Relaxed structures from a DFT study of these cases:
- C on Si's site with added H near the interface of SiO2 on the polar faces of 4H-SiC
- C on Si's site near the interface of SiO2 on the polar faces of 4H-SiC

They can include metastable forms and reference structures, such as a clean host or a free molecule. Learned potentials proposed many of the starting structures, and made any amorphous part.

A periodic cell (C92H9O63Si119, charge +2, net moment 1 μB), relaxed in r2SCAN:
283
Lattice="11.0972 0 0 -0.4268 11.089 0 -0.8096 0.6209 25.9901" pbc="T T T"
C 4.051 4.631 0.499
C 3.155 7.62 0.608
C 7.95 1.036 0.737
C 4.923 1.631 0.65
C 0.964 5.297 0.724
C 6.147 6.86 0.693
C 8.266 9.026 0.696
C 10.842 0.11 0.757
C 1.878 2.379 0.757
C 10.005 3.047 0.778
C 7.024 3.887 0.774
C 9.175 6.064 0.807
C 0.174 8.287 0.797
C 5.294 9.814 0.778
C 2.309 10.557 0.752
Si 3.617 2.896 1.232
Si 2.745 5.851 1.163
Si 6.588 2.173 1.347
Si 5.73 5.128 1.289
Si 7.844 7.319 1.345
Si 4.865 8.082 1.321
Si 1.886 8.815 1.334
Si 7.024 10.318 1.268
Si 1.452 0.659 1.374
Si 0.597 3.576 1.378
Si 8.729 4.316 1.384
Si -0.234 6.583 1.429
Si 9.974 9.497 1.371
Si 4.024 11.039 1.359
Si 9.624 1.362 1.491
C 2.745 5.844 3.124
C 6.588 2.152 3.237
C 3.614 2.899 3.163
C 5.722 5.113 3.194
C 7.868 7.32 3.232
C 4.87 8.072 3.212
C 1.899 8.805 3.229
C 7.027 10.311 3.192
C 4.028 11.035 3.242
C 1.463 0.667 3.258
C 9.595 1.389 3.329
C 0.612 3.61 3.26
C 8.729 4.358 3.261
C -0.229 6.572 3.287
C 9.993 9.521 3.257
Si 5.304 3.39 3.838
Si 2.335 4.127 3.815
Si 4.442 6.343 3.819
Si 1.49 7.072 3.846
Si 6.584 8.571 3.832
Si 6.165 0.43 3.857
Si 3.179 1.179 3.852
Si 0.205 1.896 3.913
Si 8.293 2.635 3.886
Si 10.438 4.845 3.887
Si 7.432 5.596 3.851
Si 9.574 7.805 3.885
Si 3.6 9.306 3.861
Si 0.612 10.026 3.875
Si 8.72 10.751 3.893
C 5.309 3.389 5.747
C 2.34 4.13 5.734
C 4.451 6.349 5.733
C 6.586 8.569 5.743
C 6.166 0.422 5.759
C 3.182 1.176 5.763
C 0.199 1.9 5.792
C 8.294 2.639 5.774
C 10.438 4.853 5.773
C 7.439 5.602 5.753
C 1.487 7.076 5.752
C 9.579 7.811 5.776
C 3.604 9.306 5.765
C 0.615 10.031 5.779
C 8.72 10.759 5.783
Si 1.479 0.672 6.396
Si 9.578 1.402 6.377
Si 6.582 2.147 6.371
Si 3.61 2.898 6.38
Si 0.637 3.632 6.373
Si 8.725 4.37 6.375
Si 5.727 5.119 6.362
Si 2.76 5.848 6.378
Si -0.223 6.581 6.372
Si 7.861 7.333 6.368
Si 4.882 8.072 6.373
Si 1.903 8.801 6.386
Si 10.003 9.534 6.399
Si 7.011 10.282 6.391
Si 4.034 11.029 6.387
C 1.479 0.676 8.296
C 9.58 1.404 8.258
C 6.578 2.143 8.264
C 3.613 2.894 8.29
C 0.645 3.633 8.259
C 8.73 4.372 8.266
C 5.728 5.126 8.259
C 2.76 5.85 8.286
C -0.22 6.586 8.261
C 7.859 7.345 8.261
C 4.888 8.074 8.289
C 1.904 8.804 8.287
C 10.002 9.542 8.3
C 7.013 10.293 8.302
C 4.034 11.027 8.301
Si 10.04 3.12 8.847
Si 6.992 3.874 8.844
Si 7.876 0.942 8.893
Si 4.881 1.663 8.934
Si 1.911 2.408 8.92
Si 4.036 4.617 8.918
Si 1.054 5.349 8.902
Si 9.155 6.129 8.854
Si 6.167 6.842 8.91
Si 3.185 7.574 8.919
Si 0.196 8.306 8.9
Si 8.287 9.054 8.917
Si 5.309 9.795 8.925
Si 2.328 10.529 8.916
Si -0.663 11.277 8.902
C 10.054 3.109 10.718
C 6.986 3.868 10.706
C 9.147 6.143 10.725
C 7.882 0.958 10.814
C 1.913 2.412 10.839
C 4.046 4.617 10.837
C 1.058 5.34 10.814
C 6.171 6.846 10.832
C 3.191 7.579 10.838
C 0.188 8.299 10.799
C 2.325 10.53 10.818
C -0.666 11.284 10.804
C 4.882 1.66 10.878
C 8.276 9.068 10.861
C 5.32 9.801 10.875
Si 8.733 4.366 11.123
Si 1.473 0.684 11.415
Si 9.597 1.441 11.436
Si 6.601 2.191 11.445
Si 5.773 5.104 11.416
Si 2.765 5.843 11.45
Si -0.244 6.554 11.39
Si 1.888 8.805 11.423
Si 10.018 9.552 11.387
Si 7.023 10.338 11.369
Si 3.604 2.911 11.501
Si 0.611 3.623 11.452
Si 7.864 7.319 11.491
Si 4.898 8.062 11.479
Si 4.013 11.013 11.479
C 8.755 4.307 12.85
O 7.073 10.631 13.169
C 1.476 0.673 13.291
C 5.833 5.091 13.31
C -0.22 6.488 13.284
C 1.836 8.8 13.305
C 9.976 9.552 13.257
C 9.583 1.431 13.447
C 6.619 2.193 13.404
C 0.57 3.603 13.422
C 2.782 5.834 13.354
C 7.997 7.197 13.44
C 4.824 8.042 13.433
C 4.04 10.97 13.416
C 3.59 2.92 13.48
Si 9.711 7.759 13.839
Si 6.151 0.483 13.946
Si 8.37 2.861 13.906
Si 10.218 4.768 13.863
Si 7.672 5.386 13.857
Si 4.52 6.259 13.942
Si 1.448 7.05 13.901
Si 0.587 10.046 13.896
Si 8.722 10.778 13.895
Si 3.168 1.155 13.972
Si 0.22 1.868 14.006
Si 5.346 3.43 13.994
Si 2.245 4.182 14.047
Si 3.488 9.222 14.064
C 5.956 8.36 14.261
C 7.215 8.062 14.499
C 8.756 4.355 15.184
H 1.286 7.12 15.345
O 9.716 7.942 15.468
O 0.629 10.213 15.548
O 8.472 10.393 15.459
O 5.77 11.389 15.54
O 2.946 1.027 15.608
O 5.515 3.627 15.633
O 4.695 6.135 15.577
O 0.373 1.641 15.715
O 1.983 4.467 15.664
O 3.264 8.956 15.681
Si 8.37 8.78 15.848
Si 1.531 0.527 16.228
H 8.741 4.397 16.269
Si 5.151 4.916 16.552
H -0.575 1.783 17.002
Si 6.268 0.63 17.116
Si 2.369 5.122 17.101
O 2.364 6.739 17.136
Si 3.024 8.227 17.129
O 7.592 1.593 17.251
O 3.848 4.563 17.444
O 8.323 8.727 17.438
O 4.976 1.453 17.648
O 6.235 5.311 17.683
O 1.613 0.444 17.835
O 4.498 8.111 17.774
O 6.014 10.312 17.888
O 10.141 1.738 17.951
O 2.073 9.129 18.085
O 1.463 4.515 18.302
Si 8.518 2.158 18.412
O 8.634 3.746 18.52
H -0.272 2.04 18.606
O 8.876 6.429 18.672
Si 5.491 8.984 18.688
Si 8.248 7.92 18.832
Si 1.457 10.345 18.957
Si 4.587 2.166 19.069
O 3.018 2.552 19.209
O 6.665 7.979 19.161
Si 5.85 5.009 19.277
O 5.532 3.423 19.35
Si 8.655 5.062 19.506
Si 1.905 3.646 19.613
O 0.012 10.102 19.612
O 8.221 1.352 19.747
H 4.77 5.843 19.788
O 9.02 8.652 20.024
O 4.717 9.477 19.994
O 0.496 2.908 20.077
O 5.001 1.086 20.181
O 7.193 5.19 20.173
O 2.45 10.713 20.192
O 9.81 4.803 20.59
Si 10.048 9.651 20.75
Si 4.014 10.748 20.675
O 2.431 4.563 20.849
Si 8.652 1.099 21.306
Si -0.511 3.539 21.254
O 9.206 10.908 21.331
O 9.528 2.414 21.673
O 1.041 6.616 21.714
O -0.278 8.91 21.951
O 7.308 0.931 22.18
Si 1.663 5.186 22.157
O 4.487 10.692 22.212
O 0.438 4.117 22.431
Si 0.192 7.574 22.715
Si 5.596 11.518 23.079
O 9.967 6.742 23.176
O 2.525 5.464 23.487
O 5.209 1.566 23.84
O 1.151 7.914 23.976
O 8.831 4.446 24.089
O 4.119 3.694 24.226
O 9.742 2.02 24.295
O 5.065 5.99 24.299
O 3.93 8.184 24.254
O 6.673 8.238 24.274
O 2.371 10.115 24.32
O 8.7 10.371 24.324
O 6.155 10.637 24.287
O -0.011 11.236 24.321
O 2.612 1.584 24.363
Si 9.582 5.863 24.474
Si 3.675 5.166 24.608
Si 2.43 8.557 24.743
Si 4.063 2.203 24.762
Si 5.311 7.511 24.815
Si 7.311 9.66 24.834
Si 1.488 11.318 24.9
Si 9.623 11.621 24.884
Si 8.787 3.112 25.044
O 7.436 2.131 25.325
O -0.094 5.67 25.279
O 8.543 6.759 25.346
H 0.988 3.011 25.651
H 6.246 4.494 25.67
H -0.657 8.861 25.692
H 4.451 10.448 25.675

A periodic cell (C92H9O63Si119, charge +1), relaxed in r2SCAN:
283
Lattice="11.0972 0 0 -0.4268 11.089 0 -0.8096 0.6209 25.9901" pbc="T T T"
C 4.052 4.627 0.5
C 4.925 1.627 0.647
C 3.155 7.614 0.608
C 7.953 1.031 0.735
C 0.965 5.292 0.724
C 6.148 6.855 0.692
C 8.267 9.02 0.695
C 10.844 0.104 0.756
C 1.879 2.373 0.755
C 10.007 3.042 0.778
C 7.025 3.882 0.773
C 9.176 6.059 0.807
C 0.174 8.28 0.797
C 5.296 9.808 0.775
C 2.311 10.551 0.752
Si 3.618 2.89 1.233
Si 2.745 5.845 1.167
Si 6.59 2.167 1.347
Si 5.731 5.122 1.29
Si 7.845 7.313 1.346
Si 4.866 8.077 1.322
Si 1.887 8.809 1.336
Si 7.025 10.312 1.269
Si 1.453 0.653 1.375
Si 0.599 3.57 1.379
Si 8.73 4.31 1.385
Si -0.233 6.577 1.431
Si 9.975 9.491 1.373
Si 4.026 11.034 1.359
Si 9.626 1.356 1.492
C 2.746 5.838 3.123
C 6.589 2.145 3.234
C 3.615 2.892 3.16
C 5.723 5.106 3.192
C 7.87 7.313 3.23
C 4.871 8.065 3.21
C 1.899 8.798 3.228
C 7.028 10.304 3.19
C 4.03 11.028 3.239
C 1.464 0.66 3.256
C 9.597 1.381 3.328
C 0.614 3.603 3.258
C 8.731 4.351 3.259
C -0.228 6.565 3.285
C 9.994 9.514 3.255
Si 5.305 3.382 3.839
Si 2.336 4.12 3.818
Si 4.444 6.336 3.821
Si 1.49 7.065 3.85
Si 6.585 8.564 3.834
Si 6.166 0.422 3.859
Si 3.181 1.171 3.854
Si 0.207 1.889 3.915
Si 8.294 2.628 3.888
Si 10.44 4.838 3.89
Si 7.434 5.589 3.853
Si 9.576 7.798 3.887
Si 3.601 9.299 3.863
Si 0.613 10.019 3.877
Si 8.721 10.744 3.896
C 5.31 3.379 5.742
C 2.341 4.121 5.732
C 7.44 5.594 5.749
C 4.452 6.341 5.73
C 1.488 7.068 5.75
C 6.587 8.561 5.739
C 6.167 0.413 5.756
C 3.183 1.167 5.76
C 0.201 1.892 5.79
C 8.295 2.631 5.771
C 10.44 4.845 5.771
C 9.58 7.803 5.773
C 3.604 9.298 5.762
C 0.616 10.023 5.776
C 8.721 10.751 5.78
Si 1.48 0.663 6.401
Si 9.58 1.394 6.38
Si 6.582 2.138 6.373
Si 3.611 2.889 6.384
Si 0.639 3.624 6.378
Si 8.726 4.362 6.378
Si 5.727 5.11 6.364
Si 2.76 5.84 6.382
Si -0.222 6.573 6.378
Si 7.862 7.325 6.37
Si 4.883 8.063 6.377
Si 1.903 8.793 6.39
Si 10.005 9.526 6.403
Si 7.013 10.273 6.395
Si 4.035 11.02 6.392
C 1.48 0.666 8.294
C 9.582 1.395 8.254
C 6.579 2.133 8.257
C 3.614 2.884 8.288
C 0.646 3.625 8.258
C 8.73 4.364 8.262
C 5.728 5.114 8.251
C 2.76 5.84 8.282
C -0.219 6.578 8.261
C 7.861 7.335 8.254
C 4.889 8.063 8.283
C 1.905 8.795 8.283
C 10.004 9.532 8.298
C 7.016 10.282 8.297
C 4.036 11.016 8.298
Si 10.041 3.112 8.85
Si 6.992 3.862 8.845
Si 7.877 0.933 8.894
Si 4.883 1.652 8.938
Si 1.912 2.398 8.925
Si 4.036 4.608 8.922
Si 1.055 5.342 8.91
Si 9.154 6.122 8.86
Si 6.17 6.829 8.909
Si 3.185 7.564 8.924
Si 0.199 8.297 8.909
Si 8.289 9.042 8.922
Si 5.311 9.783 8.931
Si 2.33 10.518 8.922
Si -0.662 11.266 8.906
C 10.056 3.102 10.715
C 6.987 3.852 10.701
C 9.144 6.136 10.726
C 7.886 0.948 10.802
C 1.912 2.401 10.838
C 4.045 4.605 10.833
C 1.056 5.334 10.817
C 6.173 6.827 10.809
C 3.19 7.568 10.828
C 0.192 8.291 10.802
C 2.327 10.518 10.817
C -0.664 11.273 10.802
C 4.884 1.647 10.872
C 8.278 9.055 10.856
C 5.325 9.787 10.867
Si 8.731 4.358 11.125
Si 1.475 0.67 11.42
Si 9.599 1.433 11.435
Si 5.776 5.092 11.415
Si -0.25 6.549 11.402
Si 1.896 8.792 11.445
Si 10.017 9.54 11.394
Si 7.028 10.328 11.368
Si 6.603 2.173 11.452
Si 3.607 2.898 11.504
Si 0.612 3.616 11.456
Si 2.768 5.839 11.457
Si 7.849 7.308 11.506
Si 4.902 8.037 11.488
Si 4.017 10.997 11.484
C 8.75 4.3 12.85
O 7.108 10.641 13.136
C 1.475 0.66 13.293
C 5.833 5.055 13.302
C -0.239 6.49 13.293
C 1.861 8.796 13.32
C 9.976 9.543 13.258
C 9.591 1.431 13.433
C 6.619 2.151 13.399
C 0.573 3.6 13.422
C 2.787 5.83 13.355
C 4.854 8.012 13.377
C 4.04 10.956 13.403
C 3.591 2.903 13.475
C 7.929 7.206 13.454
Si 9.662 7.752 13.847
Si 8.361 2.848 13.897
Si 10.21 4.764 13.863
Si 7.658 5.387 13.851
Si 4.551 6.272 13.916
Si 1.447 7.055 13.902
Si 0.599 10.021 13.898
Si 8.73 10.779 13.886
Si 6.152 0.409 13.964
Si 3.175 1.132 13.963
Si 0.223 1.863 13.996
Si 5.353 3.398 13.986
Si 2.254 4.18 14.042
Si 3.596 9.185 14.077
C 5.874 8.603 14.329
C 7.142 8.15 14.476
C 8.748 4.343 15.178
H 1.276 7.097 15.347
O 9.668 7.955 15.472
O 8.474 10.449 15.459
O 6.158 0.428 15.565
O 2.948 1.017 15.603
O 5.512 3.611 15.627
O 4.711 6.129 15.561
O 0.621 10.207 15.553
O 0.372 1.637 15.714
O 1.995 4.454 15.665
O 3.224 8.929 15.68
Si 8.312 8.818 15.808
Si 1.534 0.518 16.218
H 8.734 4.385 16.264
Si 5.157 4.91 16.532
H -0.568 1.778 16.933
Si 6.25 0.682 17.134
Si 2.381 5.118 17.096
Si 3.02 8.225 17.126
O 2.37 6.731 17.152
O 7.573 1.643 17.281
O 3.86 4.562 17.443
O 8.302 8.774 17.415
O 4.961 1.494 17.694
O 6.244 5.294 17.672
O 1.617 0.449 17.831
O 4.487 8.127 17.79
O 10.14 1.758 17.897
O 5.999 10.355 17.894
O 2.065 9.123 18.095
O 1.469 4.515 18.301
Si 8.54 2.191 18.408
H -0.257 2.024 18.54
O 8.668 3.777 18.535
O 8.885 6.472 18.67
Si 5.491 9.012 18.673
Si 8.246 7.965 18.8
Si 1.467 10.352 18.951
Si 4.579 2.199 19.111
O 6.666 8.006 19.149
O 3.005 2.562 19.251
Si 5.849 5.04 19.266
O 5.509 3.464 19.409
Si 8.661 5.105 19.503
Si 1.895 3.666 19.623
O 0.026 10.129 19.629
O 8.259 1.381 19.748
H 4.781 5.899 19.76
O 9.01 8.703 20.002
O 4.74 9.503 19.998
O 0.485 2.942 20.096
O 5 1.12 20.225
O 7.196 5.226 20.16
O 2.464 10.725 20.186
O 9.804 4.848 20.607
Si 10.045 9.678 20.745
Si 4.024 10.764 20.677
O 2.425 4.591 20.857
Si 8.664 1.129 21.309
Si -0.522 3.577 21.262
O 9.223 10.941 21.348
O 9.518 2.454 21.694
O 1.041 6.642 21.72
O -0.302 8.92 21.953
O 7.314 0.944 22.179
Si 1.659 5.21 22.162
O 4.491 10.694 22.221
O 0.429 4.15 22.444
Si 0.179 7.591 22.716
Si 5.603 11.526 23.075
O 9.961 6.747 23.18
O 2.524 5.485 23.493
O 5.217 1.574 23.841
O 1.135 7.928 23.981
O 8.834 4.441 24.09
O 4.099 3.692 24.219
O 9.749 2.014 24.298
O 5.068 5.983 24.301
O 3.924 8.171 24.254
O 6.667 8.239 24.273
O 2.379 10.111 24.324
O 8.704 10.363 24.325
O 6.163 10.644 24.284
O -0.007 11.228 24.322
O 2.615 1.576 24.361
Si 9.582 5.86 24.474
Si 3.672 5.167 24.609
Si 2.427 8.553 24.745
Si 4.064 2.201 24.759
Si 5.309 7.505 24.815
Si 7.311 9.659 24.833
Si 1.492 11.312 24.901
Si 9.627 11.614 24.885
Si 8.792 3.107 25.045
O 7.44 2.127 25.324
O -0.094 5.669 25.278
O 8.539 6.752 25.345
H 0.989 3.005 25.65
H 6.248 4.489 25.668
H -0.655 8.854 25.691
H 4.454 10.442 25.673

A periodic cell (C92H9O63Si119, charge +1), relaxed in r2SCAN:
283
Lattice="11.0972 0 0 -0.4268 11.089 0 -0.8096 0.6209 25.9901" pbc="T T T"
C 4.067 4.64 0.502
C 4.942 1.639 0.645
C 3.174 7.631 0.619
C 7.967 1.048 0.737
C 0.977 5.308 0.725
C 6.163 6.87 0.695
C 8.282 9.036 0.698
C 10.857 0.121 0.759
C 1.893 2.39 0.757
C 10.02 3.059 0.782
C 7.04 3.898 0.776
C 9.189 6.075 0.813
C 0.189 8.297 0.799
C 5.31 9.823 0.778
C 2.324 10.569 0.754
Si 3.634 2.904 1.23
Si 2.76 5.859 1.166
Si 6.604 2.183 1.347
Si 5.745 5.137 1.29
Si 7.859 7.329 1.348
Si 4.882 8.092 1.326
Si 1.902 8.826 1.337
Si 7.04 10.329 1.267
Si 1.466 0.67 1.376
Si 0.612 3.586 1.381
Si 8.744 4.326 1.388
Si -0.219 6.594 1.432
Si 9.99 9.508 1.373
Si 4.041 11.05 1.358
Si 9.64 1.373 1.493
C 2.758 5.853 3.125
C 6.603 2.162 3.236
C 3.628 2.908 3.162
C 5.736 5.121 3.194
C 7.883 7.329 3.233
C 4.885 8.081 3.213
C 1.913 8.815 3.229
C 7.042 10.322 3.19
C 4.042 11.046 3.24
C 1.476 0.679 3.259
C 9.61 1.399 3.33
C 0.626 3.619 3.263
C 8.744 4.366 3.263
C -0.214 6.582 3.288
C 10.008 9.532 3.257
Si 5.318 3.397 3.841
Si 2.348 4.136 3.82
Si 4.456 6.351 3.82
Si 1.505 7.082 3.849
Si 6.599 8.581 3.832
Si 6.179 0.44 3.858
Si 3.192 1.189 3.854
Si 0.218 1.906 3.92
Si 8.306 2.643 3.89
Si 10.453 4.855 3.892
Si 7.446 5.604 3.852
Si 9.59 7.815 3.885
Si 3.614 9.317 3.861
Si 0.628 10.037 3.877
Si 8.735 10.762 3.896
C 5.322 3.392 5.747
C 2.351 4.139 5.739
C 7.45 5.608 5.748
C 4.462 6.355 5.73
C 6.599 8.578 5.736
C 6.179 0.43 5.755
C 3.193 1.186 5.761
C 0.209 1.911 5.8
C 8.306 2.646 5.776
C 10.451 4.864 5.776
C 1.502 7.086 5.752
C 9.594 7.821 5.772
C 3.616 9.316 5.76
C 0.632 10.043 5.776
C 8.734 10.769 5.781
Si 1.491 0.683 6.403
Si 9.587 1.41 6.39
Si 6.595 2.15 6.38
Si 3.621 2.906 6.387
Si 0.648 3.643 6.386
Si 8.736 4.376 6.378
Si 5.738 5.122 6.361
Si 2.772 5.858 6.385
Si -0.208 6.593 6.376
Si 7.874 7.341 6.36
Si 4.893 8.08 6.367
Si 1.918 8.811 6.391
Si 10.022 9.546 6.397
Si 7.025 10.292 6.391
Si 4.045 11.04 6.388
C 7.872 7.35 8.24
C 1.489 0.689 8.3
C 9.585 1.411 8.273
C 6.592 2.142 8.272
C 3.623 2.903 8.294
C 0.651 3.648 8.273
C 8.739 4.378 8.264
C 5.736 5.125 8.25
C 2.77 5.862 8.292
C -0.204 6.602 8.262
C 4.898 8.08 8.267
C 1.92 8.814 8.29
C 10.025 9.555 8.287
C 7.026 10.296 8.288
C 4.045 11.038 8.29
Si 7.001 3.873 8.849
Si 9.168 6.136 8.839
Si 7.882 0.93 8.924
Si 4.892 1.669 8.943
Si 1.919 2.421 8.929
Si 10.045 3.128 8.863
Si 4.043 4.627 8.924
Si 1.064 5.368 8.921
Si 6.174 6.846 8.883
Si 3.206 7.586 8.927
Si 0.211 8.322 8.909
Si 8.31 9.064 8.895
Si 5.32 9.8 8.915
Si 2.343 10.541 8.919
Si -0.653 11.286 8.912
C 10.052 3.123 10.737
C 6.992 3.859 10.709
C 9.162 6.151 10.7
C 1.914 2.433 10.842
C 4.047 4.631 10.839
C 1.063 5.372 10.841
C 6.176 6.842 10.78
C 3.221 7.594 10.848
C 0.211 8.322 10.813
C 8.314 9.067 10.791
C 5.323 9.803 10.823
C 2.339 10.547 10.813
C -0.657 11.299 10.814
C 7.885 0.927 10.858
C 4.889 1.668 10.88
Si 8.732 4.385 11.126
Si 1.486 0.699 11.417
Si 5.779 5.108 11.402
Si -0.252 6.589 11.408
Si 7.869 7.34 11.387
Si 1.923 8.823 11.435
Si 10.027 9.568 11.399
Si 7.028 10.268 11.438
Si 9.594 1.448 11.456
Si 6.611 2.172 11.471
Si 3.609 2.922 11.506
Si 0.612 3.65 11.468
Si 2.783 5.874 11.476
Si 4.946 8.084 11.476
Si 4.035 11.015 11.48
C 8.726 4.4 12.856
C 1.49 0.702 13.281
C 5.824 5.085 13.292
C -0.307 6.577 13.316
C 7.792 7.43 13.305
C 1.932 8.82 13.317
C 10.038 9.592 13.299
C 6.632 2.154 13.423
C 0.568 3.662 13.428
C 2.817 5.915 13.391
C 5.134 8.12 13.442
C 7.012 10.12 13.361
C 4.033 10.994 13.407
C 9.574 1.472 13.47
C 3.588 2.941 13.472
Si 7.609 5.508 13.831
Si 9.558 7.858 13.832
C 6.7 8.549 13.844
Si 8.341 2.925 13.91
Si 10.191 4.834 13.878
Si 1.427 7.111 13.918
Si 0.66 10.069 13.904
Si 8.719 10.778 13.881
Si 6.173 0.374 13.99
Si 3.18 1.167 13.967
Si 0.244 1.903 14.005
Si 5.349 3.412 13.986
Si 4.629 6.352 13.958
Si 2.267 4.231 14.059
Si 3.646 9.229 14.06
C 8.71 4.457 15.18
O 6.862 8.574 15.314
H 1.238 7.188 15.361
O 9.462 7.966 15.473
O 2.984 1.029 15.602
O 5.48 3.619 15.621
O 4.821 6.183 15.589
O 0.661 10.241 15.555
O 8.646 10.524 15.649
O 5.625 11.428 15.61
O 0.463 1.693 15.675
O 1.995 4.488 15.676
O 3.367 8.937 15.673
Si 8.286 8.88 16.069
Si 1.563 0.566 16.237
H 8.693 4.497 16.266
H 8.885 11.239 16.37
Si 5.175 4.917 16.545
H 10.382 1.754 16.983
Si 2.377 5.14 17.118
O 2.386 6.757 17.107
Si 3.07 8.232 17.122
Si 6.069 0.633 17.182
O 9.651 1.27 17.413
O 7.186 1.776 17.418
O 3.864 4.603 17.439
O 8.454 8.832 17.635
O 6.28 5.247 17.674
O 1.613 0.441 17.841
O 4.691 1.26 17.759
O 4.513 8.088 17.828
O 6.016 10.307 17.903
O 2.104 9.143 18.054
Si 8.497 2.058 18.298
O 1.471 4.561 18.33
O 8.833 3.639 18.457
O 8.858 6.39 18.671
Si 5.505 8.984 18.718
Si 1.455 10.332 18.942
Si 8.283 7.884 18.95
Si 4.478 2.116 19.13
O 6.688 7.981 19.194
O 2.939 2.557 19.267
O 5.465 3.357 19.293
Si 5.873 4.913 19.251
Si 8.709 4.956 19.44
Si 1.848 3.669 19.649
O 0.014 10.011 19.588
O 8.271 1.314 19.701
H 4.852 5.796 19.801
O 4.741 9.495 20.022
O 7.243 5.005 20.112
O 0.492 2.933 20.16
O 9.055 8.538 20.186
O 2.435 10.667 20.206
O 4.928 1.114 20.305
O 9.813 4.81 20.596
Si 3.991 10.731 20.718
Si 10.081 9.636 20.781
O 2.412 4.592 20.878
Si 8.668 1.093 21.257
Si -0.531 3.543 21.282
O 9.236 10.904 21.322
O 9.493 2.421 21.696
O 1.048 6.642 21.745
O -0.213 8.969 22.01
O 7.316 0.886 22.137
Si 1.639 5.195 22.181
O 4.483 10.644 22.255
O 0.394 4.158 22.479
Si 0.209 7.603 22.744
Si 5.611 11.509 23.06
O 9.969 6.785 23.195
O 2.518 5.462 23.511
O 5.23 1.575 23.813
O 1.162 7.91 24.019
O 8.833 4.465 24.097
O 4.148 3.706 24.231
O 9.761 2.039 24.308
O 5.072 6.004 24.3
O 3.943 8.2 24.263
O 6.683 8.254 24.275
O 2.379 10.121 24.326
O 8.72 10.382 24.33
O 6.178 10.662 24.296
O 0.006 11.258 24.325
O 2.637 1.592 24.362
Si 9.59 5.88 24.475
Si 3.685 5.174 24.608
Si 4.093 2.208 24.749
Si 5.324 7.523 24.817
Si 2.445 8.568 24.758
Si 7.327 9.676 24.835
Si 1.505 11.332 24.901
Si 9.639 11.637 24.885
Si 8.799 3.129 25.046
O 7.447 2.149 25.327
O -0.089 5.675 25.284
O 8.552 6.773 25.352
H 1.001 3.023 25.652
H 6.262 4.506 25.671
H -0.641 8.871 25.693
H 4.468 10.455 25.676
